Relaxed structures from a DFT study of N at the coincidence interface of Rh(111) with Si-terminated 3C-SiC(111)

They can include metastable forms and reference structures, such as a clean host or a free molecule. Learned potentials proposed many of the starting structures, and made any amorphous part.

A slab (C36NRh84Si36, net moment 6.1 μB), relaxed in r2SCAN with the first 30 atoms held:
157
Lattice="8.0618 4.6545 0 -8.0618 4.6545 0 0 0 36.14" pbc="T T F"
Si -5.377 3.107 14.035
Si -0.003 3.106 14.035
Si 5.372 3.107 14.035
Si -2.696 4.651 14.035
Si 2.679 4.651 14.035
Si 8.054 4.651 14.035
Si -5.374 6.2 14.035
Si 0 6.201 14.035
Si 5.375 6.201 14.035
C -4.483 4.653 14.525
C 0.892 4.653 14.525
C 6.267 4.653 14.525
C 0.892 1.55 14.658
C -1.795 3.102 14.677
C 3.579 3.101 14.677
C -1.795 6.204 14.658
C 3.579 6.204 14.658
C 0.892 7.756 14.677
Rh -3.145 2.312 16.517
Rh -0.436 2.327 16.517
Rh 2.23 2.311 16.517
Rh -7.179 4.664 16.517
Rh -1.804 4.665 16.517
Rh 3.57 4.665 16.517
Rh -3.123 6.982 16.517
Rh -0.457 6.966 16.517
Rh 2.251 6.982 16.517
Rh -4.483 4.653 16.585
Rh 0.892 4.653 16.585
Rh 6.267 4.653 16.585
Si 2.683 1.551 6.496
Si -0.004 3.101 6.496
Si 5.37 3.101 6.496
Si -2.69 4.653 6.496
Si 2.685 4.653 6.496
Si 8.059 4.653 6.496
Si -0.004 6.205 6.496
Si 5.371 6.205 6.496
Si 2.683 7.755 6.496
C 0.892 1.55 7.093
C -1.795 3.101 7.094
C 3.579 3.101 7.094
C -4.482 4.653 7.089
C 0.892 4.653 7.089
C 6.267 4.653 7.089
C -1.795 6.204 7.093
C 3.579 6.204 7.093
C 0.892 7.756 7.094
Si 0.892 1.55 9.001
Si -1.795 3.101 9.002
Si 3.579 3.101 9.002
Si -4.482 4.653 8.996
Si 0.892 4.653 8.996
Si 6.267 4.653 8.996
Si -1.795 6.204 9.001
Si 3.579 6.204 9.001
Si 0.892 7.756 9.002
C -0.901 1.547 9.61
C -3.588 3.104 9.61
C 1.786 3.104 9.61
C -6.271 4.653 9.61
C -0.896 4.653 9.61
C 4.478 4.653 9.61
C -3.588 6.202 9.61
C 1.787 6.202 9.61
C -0.901 7.758 9.61
Si -0.9 1.547 11.513
Si -3.588 3.104 11.512
Si 1.786 3.103 11.513
Si -6.271 4.653 11.512
Si -0.897 4.653 11.513
Si 4.478 4.653 11.513
Si -3.588 6.202 11.513
Si 1.787 6.202 11.513
Si -0.901 7.758 11.512
C -2.696 1.56 12.121
C 2.679 1.56 12.121
C -0.01 3.092 12.121
C -8.054 4.652 12.121
C -2.68 4.652 12.121
C 2.695 4.652 12.121
C -0.008 6.215 12.121
C -2.697 7.747 12.121
C 2.677 7.747 12.121
Rh 0.889 1.548 18.669
Rh -1.8 1.562 18.735
Rh -5.838 3.867 18.736
Rh -3.127 3.872 18.737
Rh -0.463 3.865 18.736
Rh 2.247 3.871 18.737
Rh 4.913 3.867 18.735
Rh -4.489 6.216 18.737
Rh -1.798 6.203 18.671
Rh 0.886 6.217 18.737
Rh 3.577 6.203 18.671
Rh -0.44 8.526 18.735
Rh -0.455 0.773 20.898
Rh -4.486 3.097 20.902
Rh -1.799 3.1 20.935
Rh 0.889 3.099 20.906
Rh 3.576 3.099 20.931
Rh -5.83 5.426 20.906
Rh -3.142 5.427 20.903
Rh -0.458 5.426 20.902
Rh 2.232 5.427 20.903
Rh 4.916 5.426 20.906
Rh -1.8 7.751 20.906
Rh 0.889 7.753 20.935
Rh -3.143 2.322 23.108
Rh -0.456 2.318 23.105
Rh 2.225 2.321 23.108
Rh -4.488 4.649 23.111
Rh 0.886 4.65 23.111
Rh 3.576 4.65 23.109
Rh -7.175 4.652 23.105
Rh -1.798 4.652 23.109
Rh 6.263 4.651 23.107
Rh -3.144 6.976 23.109
Rh -0.459 6.981 23.108
Rh 2.232 6.975 23.109
Rh -1.807 1.549 25.311
Rh 0.892 1.55 25.304
Rh -5.834 3.873 25.319
Rh -3.15 3.878 25.312
Rh -0.459 3.873 25.319
Rh 2.232 3.877 25.312
Rh 4.917 3.874 25.319
Rh -4.484 6.2 25.312
Rh -1.804 6.195 25.307
Rh 0.888 6.194 25.312
Rh 3.567 6.202 25.307
Rh -0.459 8.521 25.311
Rh -0.458 0.77 27.45
Rh -4.497 3.102 27.484
Rh -1.801 3.085 27.498
Rh 0.885 3.084 27.5
Rh 3.581 3.102 27.484
Rh -5.845 5.432 27.5
Rh -3.145 5.425 27.493
Rh -0.458 5.416 27.484
Rh 2.23 5.424 27.493
Rh 4.928 5.431 27.499
Rh -1.791 7.758 27.499
Rh 0.875 7.758 27.498
Rh -3.203 2.35 29.636
Rh 2.278 2.349 29.636
Rh -0.462 6.912 29.636
Rh -0.462 2.381 29.725
Rh -7.127 4.616 29.725
Rh 0.888 4.649 29.653
Rh 6.208 4.619 29.722
Rh -4.488 4.651 29.653
Rh -1.81 4.65 29.652
Rh 3.566 4.652 29.653
Rh -3.146 6.969 29.653
Rh 2.227 6.968 29.652
N -0.461 0.768 30.704

A slab (C36NRh84Si36, net moment 6 μB), relaxed in r2SCAN with the first 30 atoms held:
157
Lattice="8.0618 4.6545 0 -8.0618 4.6545 0 0 0 36.14" pbc="T T F"
Si -5.377 3.107 14.035
Si -0.003 3.106 14.035
Si 5.372 3.107 14.035
Si -2.696 4.651 14.035
Si 2.679 4.651 14.035
Si 8.054 4.651 14.035
Si -5.374 6.2 14.035
Si 0 6.201 14.035
Si 5.375 6.201 14.035
C -4.483 4.653 14.525
C 0.892 4.653 14.525
C 6.267 4.653 14.525
C 0.892 1.55 14.658
C -1.795 3.102 14.677
C 3.579 3.101 14.677
C -1.795 6.204 14.658
C 3.579 6.204 14.658
C 0.892 7.756 14.677
Rh -3.145 2.312 16.517
Rh -0.436 2.327 16.517
Rh 2.23 2.311 16.517
Rh -7.179 4.664 16.517
Rh -1.804 4.665 16.517
Rh 3.57 4.665 16.517
Rh -3.123 6.982 16.517
Rh -0.457 6.966 16.517
Rh 2.251 6.982 16.517
Rh -4.483 4.653 16.585
Rh 0.892 4.653 16.585
Rh 6.267 4.653 16.585
Si 2.683 1.55 6.496
Si -0.004 3.1 6.496
Si 5.37 3.1 6.496
Si -2.69 4.652 6.496
Si 2.684 4.652 6.496
Si 8.059 4.652 6.496
Si -0.004 6.205 6.496
Si 5.37 6.205 6.496
Si 2.683 7.755 6.496
C 0.892 1.549 7.093
C -1.795 3.101 7.094
C 3.579 3.101 7.094
C -4.482 4.653 7.089
C 0.892 4.652 7.089
C 6.267 4.653 7.089
C -1.795 6.204 7.093
C 3.579 6.204 7.093
C 0.892 7.755 7.094
Si 0.892 1.549 9.001
Si -1.795 3.101 9.002
Si 3.579 3.101 9.002
Si -4.482 4.653 8.996
Si 0.892 4.652 8.996
Si 6.267 4.653 8.996
Si -1.795 6.204 9.001
Si 3.579 6.204 9.001
Si 0.892 7.755 9.002
C -0.901 1.547 9.61
C -3.588 3.103 9.61
C 1.786 3.103 9.61
C -6.271 4.653 9.61
C -0.896 4.653 9.61
C 4.478 4.653 9.61
C -3.588 6.201 9.61
C 1.787 6.201 9.61
C -0.901 7.758 9.61
Si -0.9 1.547 11.513
Si -3.588 3.103 11.512
Si 1.786 3.103 11.513
Si -6.271 4.653 11.512
Si -0.897 4.653 11.513
Si 4.478 4.653 11.513
Si -3.588 6.202 11.513
Si 1.787 6.202 11.513
Si -0.901 7.758 11.513
C -2.696 1.56 12.121
C 2.679 1.56 12.121
C -0.01 3.092 12.121
C -8.054 4.652 12.121
C -2.68 4.652 12.121
C 2.695 4.652 12.121
C -0.008 6.214 12.121
C -2.697 7.746 12.121
C 2.677 7.746 12.121
Rh 0.89 1.548 18.671
Rh -1.8 1.562 18.736
Rh -5.837 3.866 18.735
Rh -3.127 3.873 18.736
Rh -0.463 3.866 18.738
Rh 2.248 3.871 18.738
Rh 4.911 3.868 18.735
Rh -4.489 6.216 18.735
Rh -1.798 6.203 18.671
Rh 0.886 6.217 18.738
Rh 3.577 6.203 18.671
Rh -0.441 8.525 18.735
Rh -0.454 0.774 20.903
Rh -4.486 3.097 20.904
Rh -1.799 3.099 20.934
Rh 0.889 3.099 20.904
Rh 3.577 3.099 20.934
Rh -5.831 5.428 20.904
Rh -3.14 5.427 20.903
Rh -0.456 5.426 20.904
Rh 2.232 5.427 20.903
Rh 4.917 5.426 20.904
Rh -1.797 7.752 20.904
Rh 0.889 7.755 20.934
Rh -3.136 2.329 23.096
Rh -0.453 2.319 23.111
Rh 2.228 2.322 23.111
Rh -7.172 4.642 23.096
Rh -4.486 4.65 23.111
Rh -1.798 4.654 23.112
Rh 0.889 4.651 23.111
Rh 3.578 4.654 23.111
Rh 6.263 4.65 23.111
Rh -3.151 6.98 23.096
Rh -0.46 6.977 23.111
Rh 2.235 6.975 23.111
Rh -1.793 1.546 25.321
Rh 0.887 1.525 25.291
Rh -5.828 3.868 25.321
Rh -3.141 3.879 25.321
Rh -0.462 3.871 25.302
Rh 2.235 3.87 25.302
Rh 4.914 3.881 25.321
Rh -4.494 6.201 25.322
Rh -1.819 6.212 25.291
Rh 0.887 6.207 25.302
Rh 3.593 6.212 25.29
Rh -0.461 8.522 25.322
Rh -0.458 0.763 27.503
Rh 0.886 3.008 27.505
Rh -4.482 3.104 27.503
Rh -1.818 3.088 27.524
Rh 3.593 3.089 27.524
Rh -5.829 5.418 27.502
Rh -3.151 5.427 27.503
Rh 4.926 5.428 27.503
Rh -0.534 5.471 27.505
Rh 2.308 5.469 27.506
Rh -1.806 7.758 27.502
Rh 0.888 7.773 27.524
N 0.886 4.649 28.462
Rh -3.157 2.314 29.664
Rh -0.48 2.307 29.708
Rh 2.25 2.306 29.706
Rh -4.489 4.649 29.672
Rh -1.826 4.637 29.708
Rh 3.595 4.638 29.708
Rh 6.261 4.649 29.672
Rh -7.177 4.661 29.662
Rh -3.135 6.969 29.662
Rh -0.461 7.001 29.706
Rh 2.231 7.001 29.708
Rh 0.886 4.649 30.271

A slab (C36NRh84Si36, net moment 7.9 μB), relaxed in r2SCAN with the first 30 atoms held:
157
Lattice="8.0618 4.6545 0 -8.0618 4.6545 0 0 0 36.14" pbc="T T F"
Si -5.377 3.107 14.035
Si -0.003 3.106 14.035
Si 5.372 3.107 14.035
Si -2.696 4.651 14.035
Si 2.679 4.651 14.035
Si 8.054 4.651 14.035
Si -5.374 6.2 14.035
Si 0 6.201 14.035
Si 5.375 6.201 14.035
C -4.483 4.653 14.525
C 0.892 4.653 14.525
C 6.267 4.653 14.525
C 0.892 1.55 14.658
C -1.795 3.102 14.677
C 3.579 3.101 14.677
C -1.795 6.204 14.658
C 3.579 6.204 14.658
C 0.892 7.756 14.677
Rh -3.145 2.312 16.517
Rh -0.436 2.327 16.517
Rh 2.23 2.311 16.517
Rh -7.179 4.664 16.517
Rh -1.804 4.665 16.517
Rh 3.57 4.665 16.517
Rh -3.123 6.982 16.517
Rh -0.457 6.966 16.517
Rh 2.251 6.982 16.517
Rh -4.483 4.653 16.585
Rh 0.892 4.653 16.585
Rh 6.267 4.653 16.585
Si 2.683 1.55 6.496
Si -0.004 3.1 6.496
Si 5.37 3.1 6.496
Si -2.69 4.652 6.496
Si 2.684 4.652 6.496
Si 8.059 4.652 6.496
Si -0.004 6.205 6.496
Si 5.37 6.205 6.496
Si 2.683 7.755 6.496
C 0.892 1.55 7.093
C -1.795 3.101 7.094
C 3.579 3.101 7.094
C -4.482 4.653 7.089
C 0.892 4.653 7.089
C 6.267 4.653 7.089
C -1.795 6.204 7.093
C 3.579 6.204 7.093
C 0.892 7.755 7.094
Si 0.892 1.55 9.001
Si -1.795 3.101 9.002
Si 3.579 3.101 9.002
Si -4.482 4.653 8.996
Si 0.892 4.653 8.996
Si 6.267 4.653 8.996
Si -1.795 6.204 9.001
Si 3.579 6.204 9.001
Si 0.892 7.755 9.002
C -0.901 1.547 9.61
C -3.588 3.103 9.61
C 1.786 3.103 9.61
C -6.271 4.653 9.61
C -0.896 4.653 9.61
C 4.478 4.653 9.61
C -3.588 6.201 9.61
C 1.787 6.201 9.61
C -0.901 7.758 9.61
Si -0.9 1.547 11.513
Si -3.588 3.103 11.512
Si 1.786 3.103 11.513
Si -6.271 4.653 11.512
Si -0.897 4.653 11.513
Si 4.478 4.653 11.513
Si -3.588 6.202 11.513
Si 1.787 6.202 11.513
Si -0.901 7.758 11.513
C -2.696 1.56 12.121
C 2.679 1.56 12.121
C -0.01 3.092 12.121
C -8.054 4.652 12.121
C -2.68 4.651 12.121
C 2.695 4.652 12.121
C -0.008 6.214 12.121
C -2.697 7.746 12.121
C 2.677 7.746 12.121
Rh 0.89 1.549 18.668
Rh -1.798 1.562 18.736
Rh -5.838 3.868 18.736
Rh -3.127 3.872 18.736
Rh -0.461 3.865 18.736
Rh 2.247 3.87 18.736
Rh 4.912 3.867 18.735
Rh -4.489 6.217 18.736
Rh -1.797 6.203 18.672
Rh 0.887 6.217 18.736
Rh 3.577 6.203 18.672
Rh -0.439 8.528 18.736
Rh -0.455 0.772 20.907
Rh -4.485 3.097 20.902
Rh -1.797 3.099 20.932
Rh 0.889 3.099 20.907
Rh 3.577 3.099 20.932
Rh -5.829 5.426 20.907
Rh -3.14 5.427 20.902
Rh -0.456 5.427 20.902
Rh 2.234 5.428 20.902
Rh 4.918 5.427 20.902
Rh -1.798 7.752 20.902
Rh 0.89 7.755 20.932
Rh -3.141 2.321 23.107
Rh -0.453 2.32 23.11
Rh 2.229 2.323 23.109
Rh -4.485 4.65 23.108
Rh -1.794 4.65 23.107
Rh 3.573 4.65 23.107
Rh 6.262 4.65 23.109
Rh -7.172 4.653 23.11
Rh 0.888 4.651 23.108
Rh -3.145 6.973 23.107
Rh -0.458 6.982 23.107
Rh 2.233 6.98 23.107
Rh 0.887 1.547 25.316
Rh -1.801 1.551 25.32
Rh -5.835 3.871 25.32
Rh -3.154 3.88 25.299
Rh -0.462 3.873 25.32
Rh 2.235 3.872 25.319
Rh 4.927 3.88 25.299
Rh -4.486 6.206 25.319
Rh -1.8 6.201 25.307
Rh 0.888 6.189 25.298
Rh 3.574 6.201 25.307
Rh -0.454 8.524 25.32
Rh -0.453 0.772 27.488
Rh -4.487 3.099 27.484
Rh -1.793 3.093 27.498
Rh 0.887 3.096 27.489
Rh 3.566 3.093 27.5
Rh -5.833 5.427 27.488
Rh -3.143 5.425 27.483
Rh -0.455 5.426 27.483
Rh 2.231 5.425 27.483
Rh 4.919 5.424 27.484
Rh -1.801 7.754 27.484
Rh 0.887 7.761 27.498
Rh -3.139 2.313 29.641
Rh -4.431 4.614 29.634
Rh -1.794 4.648 29.64
Rh 3.562 4.646 29.641
Rh 6.201 4.615 29.635
Rh 0.885 4.716 29.634
Rh -3.153 6.968 29.641
Rh -0.462 6.985 29.641
Rh 2.233 6.984 29.641
Rh -0.502 2.349 29.772
Rh 2.271 2.345 29.772
Rh -7.176 4.596 29.772
N 0.882 1.543 30.771

A slab (C36Rh84Si36, net moment 1.4 μB), relaxed in r2SCAN with the first 30 atoms held:
156
Lattice="8.0618 4.6545 0 -8.0618 4.6545 0 0 0 36.14" pbc="T T F"
Si -5.377 3.107 14.035
Si -0.003 3.106 14.035
Si 5.372 3.107 14.035
Si -2.696 4.651 14.035
Si 2.679 4.651 14.035
Si 8.054 4.651 14.035
Si -5.374 6.2 14.035
Si 0 6.201 14.035
Si 5.375 6.201 14.035
C -4.483 4.653 14.525
C 0.892 4.653 14.525
C 6.267 4.653 14.525
C 0.892 1.55 14.658
C -1.795 3.102 14.677
C 3.579 3.101 14.677
C -1.795 6.204 14.658
C 3.579 6.204 14.658
C 0.892 7.756 14.677
Rh -3.145 2.312 16.517
Rh -0.436 2.327 16.517
Rh 2.23 2.311 16.517
Rh -7.179 4.664 16.517
Rh -1.804 4.665 16.517
Rh 3.57 4.665 16.517
Rh -3.123 6.982 16.517
Rh -0.457 6.966 16.517
Rh 2.251 6.982 16.517
Rh -4.483 4.653 16.585
Rh 0.892 4.653 16.585
Rh 6.267 4.653 16.585
Si 2.683 1.551 6.498
Si -0.002 3.1 6.497
Si 5.371 3.102 6.498
Si -2.689 4.653 6.494
Si 2.685 4.653 6.499
Si 8.06 4.653 6.494
Si -0.002 6.206 6.497
Si 5.372 6.204 6.498
Si 2.683 7.754 6.499
C 0.893 1.549 7.093
C -1.794 3.101 7.092
C 3.58 3.101 7.093
C -4.482 4.653 7.087
C 0.894 4.653 7.089
C 6.268 4.653 7.089
C -1.794 6.205 7.092
C 3.58 6.204 7.093
C 0.893 7.756 7.094
Si 0.893 1.549 9
Si -1.794 3.101 8.999
Si 3.58 3.101 9.002
Si -4.482 4.653 8.994
Si 0.893 4.653 8.997
Si 6.268 4.653 8.995
Si -1.794 6.204 8.999
Si 3.58 6.204 9.002
Si 0.893 7.756 9.001
C -0.9 1.547 9.611
C -3.588 3.104 9.609
C 1.787 3.104 9.61
C -6.27 4.653 9.61
C -0.896 4.653 9.609
C 4.479 4.653 9.61
C -3.587 6.202 9.609
C 1.787 6.202 9.61
C -0.9 7.758 9.611
Si -0.9 1.547 11.512
Si -3.588 3.104 11.512
Si 1.787 3.103 11.513
Si -6.271 4.653 11.512
Si -0.896 4.653 11.512
Si 4.478 4.653 11.513
Si -3.587 6.202 11.512
Si 1.787 6.202 11.513
Si -0.9 7.758 11.512
C -2.695 1.56 12.121
C 2.679 1.56 12.121
C -0.01 3.092 12.121
C -8.054 4.652 12.122
C -2.679 4.652 12.121
C 2.695 4.652 12.122
C -0.008 6.214 12.121
C -2.697 7.746 12.121
C 2.678 7.747 12.121
Rh 0.889 1.548 18.67
Rh -1.802 1.562 18.737
Rh -5.838 3.867 18.736
Rh -3.128 3.872 18.737
Rh -0.464 3.867 18.736
Rh 2.246 3.872 18.737
Rh 4.911 3.867 18.736
Rh -4.489 6.217 18.737
Rh -1.798 6.203 18.67
Rh 0.886 6.217 18.737
Rh 3.576 6.203 18.67
Rh -0.441 8.526 18.737
Rh -0.456 0.773 20.904
Rh -4.488 3.097 20.904
Rh -1.8 3.099 20.934
Rh 0.886 3.097 20.904
Rh 3.574 3.099 20.934
Rh -5.833 5.427 20.904
Rh -3.144 5.427 20.904
Rh -0.459 5.427 20.904
Rh 2.231 5.427 20.904
Rh 4.915 5.427 20.904
Rh -1.801 7.752 20.904
Rh 0.887 7.754 20.934
Rh -3.148 2.323 23.108
Rh -0.458 2.321 23.108
Rh 2.227 2.323 23.108
Rh 0.885 4.65 23.111
Rh -7.175 4.652 23.108
Rh -4.489 4.65 23.111
Rh -1.8 4.651 23.108
Rh 3.574 4.652 23.108
Rh 6.26 4.65 23.111
Rh -3.145 6.975 23.108
Rh -0.461 6.978 23.108
Rh 2.229 6.975 23.108
Rh -1.804 1.546 25.316
Rh 0.884 1.546 25.31
Rh -5.835 3.874 25.316
Rh -3.148 3.873 25.316
Rh -0.46 3.874 25.316
Rh 2.226 3.873 25.316
Rh 4.914 3.874 25.316
Rh -4.491 6.2 25.316
Rh -1.804 6.201 25.31
Rh 0.884 6.2 25.316
Rh 3.571 6.201 25.31
Rh -0.461 8.528 25.316
Rh -0.459 0.771 27.493
Rh -4.491 3.097 27.494
Rh -1.804 3.098 27.495
Rh 0.883 3.097 27.494
Rh 3.571 3.098 27.495
Rh -5.835 5.426 27.494
Rh -3.146 5.426 27.493
Rh -0.46 5.426 27.494
Rh 2.229 5.426 27.493
Rh 4.914 5.426 27.494
Rh -1.804 7.752 27.494
Rh 0.884 7.753 27.495
Rh -3.151 2.32 29.647
Rh -0.462 2.32 29.647
Rh 2.223 2.32 29.647
Rh -7.182 4.649 29.647
Rh -4.494 4.648 29.646
Rh -1.807 4.649 29.647
Rh 0.881 4.648 29.646
Rh 3.567 4.649 29.647
Rh 6.255 4.648 29.646
Rh -3.149 6.975 29.647
Rh -0.464 6.974 29.647
Rh 2.226 6.975 29.647
